Relaxed point defects in YZrN2 (R-3m)

Each is one defect in a periodic cell, named by the atoms that it adds and removes. Nearby atoms may have rearranged, and its site needn't be the most stable one. Unless it was free, the lattice is the bulk crystal's, which may come from another functional.

One interstitial He atom (HeN26Y13Zr13), relaxed in r2SCAN with the lattice free:
53
Lattice="-4.9978 -4.8092 5.5061 -6.6638 1.9237 -5.5061 -9.9957 -9.6183 -5.5061" pbc="T T T"
N -15.004 -6.737 -9.53
Zr -15.003 -8.657 -8.263
Zr -13.338 -5.76 -8.251
N -18.328 -10.571 -6.978
N -13.34 -7.698 -6.98
N -11.665 -4.809 -6.979
N -9.993 -1.925 -6.98
Y -21.6 -12.464 -5.521
Y -16.674 -9.618 -5.481
Y -13.397 -9.582 -5.521
Y -15.009 -6.722 -5.503
Y -11.671 -6.732 -5.503
Y -10.004 -3.859 -5.503
Y -8.333 -1.033 -5.521
N -16.66 -11.549 -4.016
N -14.991 -8.656 -4.024
N -11.668 -8.615 -3.993
N -13.333 -5.771 -4.021
N -10.01 -5.768 -4.016
N -8.337 -2.876 -4.024
N -6.634 -0.017 -3.993
Zr -13.329 -7.696 -2.757
Zr -11.67 -4.803 -2.757
Zr -10 -1.917 -2.757
Zr -15.007 -10.589 -2.748
Zr -10.006 -7.68 -2.748
Zr -8.324 -4.807 -2.745
Zr -5.008 -4.817 -2.745
Zr -6.656 -1.924 -2.748
Zr -11.667 -10.578 -2.648
N -14.998 -12.507 -1.471
N -13.327 -9.622 -1.472
N -10.009 -9.618 -1.472
N -11.671 -6.729 -1.471
N -8.337 -6.732 -1.472
N -10.002 -3.837 -1.474
N -6.668 -3.843 -1.472
N -4.999 -0.957 -1.471
Y -13.329 -11.532 0.025
Y -11.661 -8.662 0.025
Y -9.999 -5.766 0.004
Y -6.669 -5.769 -0.005
Y -8.322 -2.88 0.003
Y -5.001 -2.887 0.004
He -1.671 -0.96 0.567
N -11.667 -10.578 1.494
N -9.995 -7.685 1.49
N -8.336 -4.806 1.485
N -5.001 -4.807 1.485
N -3.371 -1.943 1.513
Zr -8.33 -6.731 2.749
Zr -6.671 -3.85 2.749
N -6.669 -5.769 3.928

One interstitial H atom (HN32Y16Zr16), relaxed in r2SCAN with the lattice free:
65
Lattice="-6.662 -3.8463 -5.4949 0 -7.6926 5.4949 -6.662 3.8463 5.4949" pbc="T T T"
N -6.675 -5.776 -4.006
N -8.326 -2.916 -4.006
N -4.985 -2.894 -4.022
Zr -8.326 -4.822 -2.69
Zr -6.648 -1.94 -2.745
N -6.534 -3.788 -1.525
H -8.326 -4.822 -0.762
Y -9.977 -5.776 -0.004
Y -6.675 -5.776 -0.004
Y -8.326 -2.916 -0.004
Y -4.985 -2.893 0.001
Y -9.99 -0.015 -0.003
Y -6.661 -0.015 -0.003
Y -3.329 -0.015 0.004
N -9.994 -7.699 1.471
N -6.658 -7.699 1.471
N -3.332 -7.705 1.475
N -11.651 -4.829 1.471
N -5.001 -4.829 1.471
N -1.664 -4.833 1.473
N -9.982 -1.94 1.471
N -6.669 -1.94 1.471
N -3.315 -1.929 1.489
N -8.326 0.943 1.475
N -5.004 0.952 1.473
N -8.326 -4.822 1.58
Zr -4.998 -6.743 2.748
Zr -8.326 -0.981 2.748
Zr -9.988 1.91 2.747
Zr -6.663 1.91 2.747
Zr -8.326 -6.737 2.752
Zr -9.983 -3.865 2.752
Zr -6.668 -3.865 2.752
Zr -3.321 -3.871 2.75
Zr -11.653 -0.964 2.75
Zr -4.999 -0.964 2.75
Zr -3.342 1.906 2.75
N -8.326 -8.68 4.019
N -4.988 -8.665 4.015
N -9.993 -5.785 4.023
N -6.659 -5.785 4.023
N -3.329 -5.792 4.015
N -1.664 -3.045 3.97
N -11.667 -2.894 4.019
N -8.326 -2.898 4.023
N -4.985 -2.894 4.019
N -9.984 -0.01 4.015
N -6.667 -0.01 4.015
N -3.455 0.058 3.97
Y -11.657 -4.821 5.492
Y -8.326 -4.822 5.493
Y -4.995 -4.821 5.492
Y -1.664 -4.834 5.496
Y -9.992 -1.938 5.492
Y -6.659 -1.938 5.492
Y -8.326 0.947 5.499
Y -5.005 0.953 5.496
Y -6.66 3.832 5.499
N -6.657 -3.859 6.97
Zr -8.326 -2.903 8.242
Zr -4.991 -2.897 8.243
Zr -6.669 -0.024 8.245
N -8.326 -4.822 9.52
N -5.002 -4.818 9.51
N -6.66 -1.946 9.51

One interstitial O atom (N32OY16Zr16), relaxed in r2SCAN with the lattice free:
65
Lattice="-6.685 -3.8596 -5.5143 0 -7.7192 5.5143 -6.685 3.8596 5.5143" pbc="T T T"
N -4.994 -2.886 -4.057
N -6.706 -5.776 -4.02
N -8.353 -2.923 -4.02
Zr -8.353 -4.825 -2.751
Zr -5.001 -4.797 -2.756
Zr -6.653 -1.936 -2.756
N -6.431 -3.715 -1.583
O -8.353 -4.825 -0.746
Y -6.659 -5.803 0.007
Y -8.353 -2.869 0.007
Y -4.987 -2.882 -0.002
N -10.032 -7.712 1.474
N -6.675 -7.712 1.474
N -3.343 -7.718 1.472
N -11.693 -4.835 1.474
N -5.013 -4.835 1.474
N -1.668 -4.844 1.457
N -10.014 -1.928 1.474
N -6.692 -1.928 1.474
N -3.315 -1.917 1.494
N -8.353 0.96 1.472
N -5.027 0.974 1.457
N -8.353 -4.825 1.712
Zr -11.697 -6.756 2.76
Zr -5.009 -6.756 2.76
Zr -8.353 -6.741 2.762
Zr -10.013 -3.867 2.762
Zr -6.694 -3.867 2.762
Zr -3.32 -3.882 2.759
Zr -0.016 -3.882 2.759
Zr -8.353 -0.964 2.76
Zr -5.02 -0.938 2.759
Zr -3.368 1.924 2.759
N -1.668 -3.185 3.931
N -3.59 0.144 3.931
N -8.353 -8.69 4.027
N -5 -8.67 4.024
N -10.033 -5.795 4.041
N -6.673 -5.795 4.041
N -3.347 -5.807 4.024
N -11.7 -2.893 4.027
N -8.353 -2.885 4.041
N -5.006 -2.893 4.027
N -10.006 0.001 4.024
N -6.7 0.001 4.024
Y -10.025 -7.711 5.509
Y -6.681 -7.711 5.509
Y -3.342 -7.718 5.501
Y -1.668 -4.852 5.513
Y -11.689 -4.83 5.509
Y -8.353 -4.825 5.516
Y -5.017 -4.83 5.509
Y -10.017 -1.934 5.509
Y -6.69 -1.934 5.509
Y -3.362 -1.943 5.522
Y -8.353 0.961 5.501
Y -5.034 0.978 5.513
N -6.678 -3.858 6.986
Zr -10.005 -5.779 8.259
Zr -6.701 -5.779 8.259
Zr -8.353 -2.918 8.259
N -5.021 -4.81 9.538
N -6.674 -1.947 9.538
N -8.353 -4.825 9.554
Y -6.679 -3.859 11.016

One interstitial C atom (CN32Y16Zr16), relaxed in r2SCAN with the lattice free:
65
Lattice="-6.7048 -3.871 -5.4862 0 -7.742 5.4862 -6.7048 3.871 5.4862" pbc="T T T"
Y -6.697 -3.87 -5.433
N -6.697 -5.812 -3.974
N -8.38 -2.898 -3.974
N -5.058 -2.923 -3.968
Zr -6.692 -7.718 -2.707
Zr -5.044 -4.864 -2.707
Zr -8.38 -4.841 -2.708
Zr -3.466 -2.004 -2.687
Zr -10.028 -1.941 -2.707
Zr -6.732 -1.941 -2.707
N -6.709 -3.876 -1.434
Y -8.38 -8.699 0.046
Y -5.045 -8.709 0.03
Y -10.047 -5.803 0.042
Y -6.712 -5.803 0.042
Y -3.362 -5.795 0.03
Y -11.721 -2.912 0.046
Y -8.38 -2.916 0.042
Y -5.038 -2.912 0.046
Y -10.062 -0.019 0.03
Y -6.697 -0.019 0.03
Y -1.675 -2.912 0.053
Y -3.357 0.001 0.053
N -3.565 -7.62 1.425
N -8.38 0.718 1.425
N -10.032 -7.73 1.526
N -6.727 -7.73 1.526
N -11.708 -4.827 1.526
N -8.38 -4.841 1.535
N -5.051 -4.827 1.526
N -1.675 -4.806 1.518
N -10.056 -1.965 1.526
N -6.704 -1.965 1.526
N -3.358 -1.941 1.512
N -4.997 0.948 1.518
Zr -8.38 -6.755 2.817
Zr -5.017 -6.782 2.75
Zr -1.675 -6.643 2.799
Zr -10.037 -3.884 2.817
Zr -6.722 -3.884 2.817
Zr -3.362 -3.847 2.779
Zr -8.38 -0.958 2.75
Zr -5.01 -0.993 2.779
Zr -6.588 1.867 2.799
N -5.062 -8.721 4.044
N -3.361 -5.774 4.044
N -10.081 -0.028 4.044
N -6.678 -0.028 4.044
N -8.38 -8.721 4.057
N -10.026 -5.791 4.079
N -6.734 -5.791 4.079
N -11.74 -2.901 4.057
N -8.38 -2.94 4.079
N -5.019 -2.901 4.057
N -1.675 -2.899 4.052
N -3.346 -0.005 4.052
Y -5.01 -4.838 5.516
Y -6.692 -1.924 5.516
Y -8.38 -4.841 5.73
N -6.489 -3.749 6.911
N -8.38 -4.841 8.114
Zr -5.037 -2.911 8.236
N -4.992 -4.85 9.53
C -8.38 -4.841 9.528
N -6.694 -1.902 9.53

One interstitial Zn atom (N32Y16ZnZr16), relaxed in r2SCAN with the lattice free:
65
Lattice="-6.6891 -3.862 -5.5292 0 -7.7239 5.5292 -6.6891 3.862 5.5292" pbc="T T T"
N -8.345 -2.86 -4.092
N -5.009 -2.894 -4.034
N -6.698 -3.869 -1.482
Zn -8.345 -4.821 -0.789
Y -8.345 -8.683 0
Y -11.69 -2.89 0
Y -5.001 -2.89 0
Y -6.409 -5.939 0.145
Y -8.345 -2.584 0.145
N -8.345 -4.821 1.366
N -13.337 -1.939 1.437
N -3.354 -1.939 1.437
N -10.028 -7.768 1.511
N -6.663 -7.768 1.511
N -3.304 -7.732 1.494
N -11.739 -4.804 1.511
N -4.952 -4.804 1.511
N -1.656 -4.811 1.495
N -10.057 -1.89 1.511
N -6.634 -1.89 1.511
N -8.345 1.001 1.494
N -4.993 0.968 1.495
Zr -1.656 -0.959 2.361
Zr -10.024 -9.63 2.763
Zr -6.667 -9.63 2.763
Zr -8.345 -6.755 2.767
Zr -4.967 -6.771 2.789
Zr -13.35 -3.87 2.763
Zr -10.021 -3.853 2.767
Zr -6.67 -3.853 2.767
Zr -3.341 -3.87 2.763
Zr -11.671 -0.962 2.763
Zr -5.02 -0.962 2.763
Zr -8.345 -0.919 2.789
N -5.015 -8.698 4.044
N -8.345 -8.638 4.041
N -10.014 -5.784 4.029
N -6.677 -5.784 4.029
N -3.322 -5.767 4.044
N -11.651 -2.912 4.041
N -8.345 -2.894 4.029
N -5.039 -2.912 4.041
N -1.656 -2.861 4.048
N -10.038 0.002 4.044
N -6.653 0.002 4.044
N -3.304 -0.007 4.048
Y -10.034 -7.672 5.53
Y -6.657 -7.672 5.53
Y -3.34 -7.71 5.471
Y -11.659 -4.857 5.53
Y -5.032 -4.857 5.53
Y -8.345 -4.821 5.526
Y -9.971 -1.933 5.53
Y -6.72 -1.933 5.53
Y -8.345 0.959 5.471
Y -3.593 -2.077 5.674
N -6.698 -3.87 7.024
Zr -10.016 -5.785 8.289
Zr -6.675 -5.785 8.289
Zr -8.345 -2.891 8.289
Zr -5.035 -2.909 8.318
N -8.345 -4.821 9.521
N -4.987 -4.836 9.574
N -6.679 -1.905 9.574
Y -6.661 -3.848 11
